Relaxed structures from a DFT study of amorphous Ru80C20; melt-quenched

They can include metastable forms, forms that only their symmetry keeps from distorting, and reference structures, such as a clean host or a free molecule. Many lattices were held, and may come from another functional. Learned potentials proposed many of the starting structures, and made any amorphous part.

A cell of the glass (28 C and 112 Ru atoms), relaxed in PBEsol with its volume free:
140
Lattice="11.9441 0 0 0 11.9441 0 0 0 11.9441" pbc="T T T"
Ru 3.988 10.628 0.043
Ru 4.83 3.846 0.16
Ru 11.522 2.018 0.311
C 6.289 5.339 0.405
C 1.442 6.274 0.741
Ru 0.904 8.358 0.823
C 0.348 10.312 0.794
Ru 6.649 10.349 0.807
Ru 1.517 11.881 0.777
Ru 9.846 4.212 0.916
Ru 4.011 1.254 1
Ru 0.506 4.462 0.976
Ru 10.374 6.945 1.025
C 3.222 3.155 1.156
Ru 6.689 0.988 1.262
Ru 3.326 7.165 1.284
Ru 7.193 3.836 1.388
Ru 9.244 1.789 1.531
Ru 10.612 9.566 1.629
Ru 8.078 8.319 1.879
Ru 5.278 8.534 2.043
Ru 11.159 0.19 2.106
Ru 1.637 2.304 2.068
Ru 2.919 4.816 2.174
Ru 2.77 9.727 2.173
Ru 8.679 11.372 2.218
C 2.997 11.829 2.214
Ru 5.475 5.722 2.276
Ru 8.386 5.925 2.468
Ru 4.943 11.204 2.478
Ru 11.211 2.849 2.742
Ru 0.828 6.523 2.68
Ru 4.917 3.136 2.758
C 6.798 0.025 3.065
Ru 10.724 5.271 3.21
C 9.041 9.436 3.169
C 6.712 3.597 3.38
Ru 0.612 9.07 3.429
Ru 6.952 9.93 3.516
Ru 1.332 11.816 3.548
Ru 8.734 3.621 3.586
Ru 10.286 7.756 3.552
Ru 3.617 1.249 3.674
C 4.782 6.9 3.818
Ru 2.862 7.442 3.865
Ru 9.687 1.192 4.022
Ru 7.085 1.704 4.028
Ru 6.709 7.384 3.958
C 1.802 2.145 4.058
C 2.37 10.215 4.228
Ru 10.42 10.514 4.216
Ru 1.275 4.171 4.254
Ru 4.295 9.525 4.324
Ru 3.884 5.104 4.537
C 0.849 7.497 4.719
Ru 6.522 4.944 4.852
Ru 5.474 11.931 5.004
Ru 8.921 5.964 5.07
Ru 0.182 1.755 5.157
Ru 8.04 11.447 5.25
Ru 10.616 3.728 5.312
Ru 8.66 8.82 5.299
C 10.716 0.211 5.448
Ru 5.124 2.7 5.432
Ru 11.617 6.08 5.575
Ru 3.017 11.545 5.734
Ru 1.928 8.992 5.786
Ru 2.663 2.264 5.927
Ru 4.605 7.348 5.903
Ru 11.384 8.688 5.938
Ru 6.289 9.638 6.047
Ru 0.44 11.19 6.047
Ru 2.109 6.189 6.1
Ru 8.281 3.502 6.188
C 5.155 5.443 6.386
Ru 9.552 1.31 6.667
Ru 6.908 1.444 6.66
C 9.979 5.152 6.736
C 1.705 0.745 6.823
Ru 0.869 3.933 6.819
Ru 9.905 10.633 6.808
Ru 7.082 6.974 6.855
Ru 3.57 4.309 7.038
Ru 3.997 9.612 6.974
C 7.096 11.36 7.008
C 7.842 8.764 7.164
Ru 9.699 7.321 7.302
Ru 6.106 4.053 7.551
Ru 11.935 1.169 7.817
Ru 5.244 11.56 7.762
Ru 4.613 1.982 7.907
C 10.736 9.029 7.866
Ru 10.401 3.269 7.989
Ru 8.434 5.145 8.133
Ru 2.885 7.751 8.129
Ru 11.289 5.585 8.287
Ru 1.987 11.286 8.315
C 10.178 0.206 8.434
Ru 5.044 6.279 8.437
Ru 6.012 8.832 8.469
Ru 2.223 2.309 8.607
Ru 8.187 11.933 8.576
Ru 1.774 5.528 8.697
Ru 7.92 2.61 8.768
Ru 0.303 8.096 8.812
C 1.923 9.343 8.806
Ru 8.823 9.231 8.882
Ru 11.424 10.662 8.985
Ru 4.244 3.932 9.539
Ru 3.844 9.881 9.513
Ru 7.272 6.995 9.59
C 3.432 6.483 9.699
C 2.11 3.91 9.798
Ru 9.785 6.921 9.922
Ru 10.207 1.582 9.986
Ru 0.103 3.506 10.018
Ru 3.544 0.477 10.092
C 7.394 1.013 10.129
C 6.987 9.396 10.117
Ru 9.56 4.287 10.203
Ru 6.755 4.443 10.183
Ru 6.119 11.209 10.227
Ru 0.921 0.798 10.28
Ru 5.633 1.945 10.477
Ru 1.37 10.108 10.72
C 9.571 10.244 10.674
Ru 2.841 7.981 10.898
Ru 0.237 6.402 10.964
Ru 11.013 8.779 11.026
Ru 5.079 6.325 11.1
Ru 5.492 8.682 11.218
Ru 8.127 2.516 11.349
Ru 2.378 2.638 11.318
Ru 2.671 5.338 11.342
C 11.139 4.754 11.377
Ru 8.349 8.689 11.37
Ru 11.005 11.396 11.535
Ru 8.475 11.838 11.506
C 5.38 0.262 11.801
Ru 8.14 6.03 11.83

A cell of the glass (28 C and 112 Ru atoms), relaxed in PBEsol with its volume free:
140
Lattice="11.9603 0 0 0 11.9603 0 0 0 11.9603" pbc="T T T"
Ru 10.121 0.128 0.056
Ru 0.498 6.2 0.214
Ru 4.812 7.631 0.186
Ru 10.316 2.781 0.327
Ru 8.512 7.566 0.432
Ru 5.561 0.586 0.521
Ru 9.976 5.42 0.547
C 5.724 4.16 0.745
C 2.18 5.096 0.696
Ru 2.885 11.812 0.759
Ru 0.859 3.528 0.919
Ru 7.719 11.105 0.89
Ru 0.594 0.915 0.974
C 3.886 1.655 1.056
Ru 7.71 3.68 1.203
Ru 10.384 9.878 1.266
Ru 4.769 10.054 1.377
Ru 2.698 6.94 1.467
C 6.236 7.012 1.533
C 7.032 1.726 1.554
Ru 0.755 8.838 1.629
C 2.688 9.935 1.677
Ru 8.975 1.542 2.139
Ru 10.641 7.309 2.062
C 9.025 8.754 2.061
Ru 5.189 2.649 2.151
Ru 7.024 8.718 2.24
Ru 3.072 4.506 2.436
Ru 5.673 5.268 2.404
Ru 2.524 1.998 2.496
C 6.359 10.636 2.452
Ru 10.933 0.019 2.584
Ru 10.063 3.869 2.627
Ru 8.252 5.933 2.585
Ru 0.381 5.321 2.805
Ru 4.756 7.545 3.034
Ru 1.423 11.16 3.065
Ru 6.678 0.522 3.181
Ru 8.79 10.788 3.2
Ru 4.005 11.868 3.23
Ru 0.135 2.223 3.306
Ru 2.651 8.942 3.426
Ru 7.952 3.256 3.842
Ru 11.104 9.824 3.829
C 4.968 1.446 3.86
Ru 0.378 7.614 4.011
Ru 9.028 8.171 3.976
C 11.479 3.949 4.122
C 6.352 4.433 4.068
Ru 2.457 6.283 4.109
Ru 5.554 9.911 4.202
Ru 10.288 6.024 4.325
Ru 9.489 0.98 4.589
C 8.29 6.329 4.594
Ru 2.267 1.06 4.804
Ru 2.498 3.721 4.85
Ru 5.261 3.024 4.94
Ru 4.822 5.643 4.854
Ru 6.625 7.479 4.901
Ru 11.902 0.147 4.964
C 9.122 9.907 4.991
Ru 1.06 9.734 5.393
Ru 3.346 10.677 5.428
Ru 9.916 3.678 5.548
Ru 4.019 8.051 5.546
Ru 5.262 0.411 5.608
Ru 0.388 5.115 5.564
Ru 7.619 11.252 5.558
C 6.655 9.289 5.723
Ru 0.389 2.556 5.834
Ru 7.425 4.976 5.782
Ru 10.92 8.264 6.002
C 3.134 6.296 6.051
Ru 7.675 2.063 6.199
C 3.926 3.674 6.293
Ru 10.19 10.841 6.336
Ru 1.35 7.41 6.602
Ru 8.365 8.742 6.576
C 8.657 0.312 6.929
Ru 9.625 6.229 6.93
Ru 2.68 2.266 7.043
Ru 5.273 9.866 6.997
C 8.332 3.716 7.108
Ru 1.563 11.74 7.129
Ru 10.332 1.479 7.2
Ru 2.377 4.828 7.346
Ru 5.267 2.29 7.436
Ru 5.114 4.983 7.359
C 0.417 1.385 7.482
Ru 6.244 7.448 7.575
Ru 2.79 9.357 7.666
Ru 0.176 9.677 7.835
Ru 4.025 11.926 7.825
Ru 6.727 0.237 7.933
Ru 3.525 6.992 8.044
C 8.255 7.248 8.024
Ru 11.913 5.7 8.114
Ru 9.952 3.944 8.235
Ru 0.509 3.191 8.405
Ru 7.601 5.249 8.468
Ru 7.453 2.627 8.744
Ru 9.956 8.485 8.663
Ru 7.236 9.6 8.843
Ru 9.264 11.471 8.768
C 5.479 10.677 8.936
C 5.96 4.061 9.028
C 1.841 6.216 8.958
Ru 11.769 0.044 9.077
Ru 2.223 1.258 9.239
Ru 3.935 3.579 9.328
Ru 4.782 8.644 9.437
Ru 0.696 7.851 9.458
C 10.687 10.151 9.456
C 8.095 0.964 9.637
Ru 9.808 6.102 9.577
Ru 2.133 10.689 9.601
Ru 9.885 1.87 9.802
Ru 5.315 6.094 9.759
Ru 4.855 1.257 9.966
Ru 7.602 7.364 9.988
Ru 1.804 4.609 10.328
Ru 6.874 11.521 10.469
Ru 11.286 4.422 10.59
Ru 2.93 6.91 10.608
C 3.16 0.413 10.742
Ru 8.582 4.092 10.718
Ru 0.428 2.191 10.775
Ru 4.447 10.781 10.786
Ru 6.02 3.311 10.929
Ru 9.075 9.876 10.911
Ru 11.934 10.152 11.033
C 11.891 0.25 11.108
Ru 10.679 7.795 11.246
Ru 6.613 9.231 11.443
Ru 2.906 2.415 11.482
C 0.739 8.199 11.529
Ru 7.964 1.549 11.648
Ru 2.563 9.172 11.749
Ru 4.006 4.901 11.848
Ru 6.76 5.847 11.917
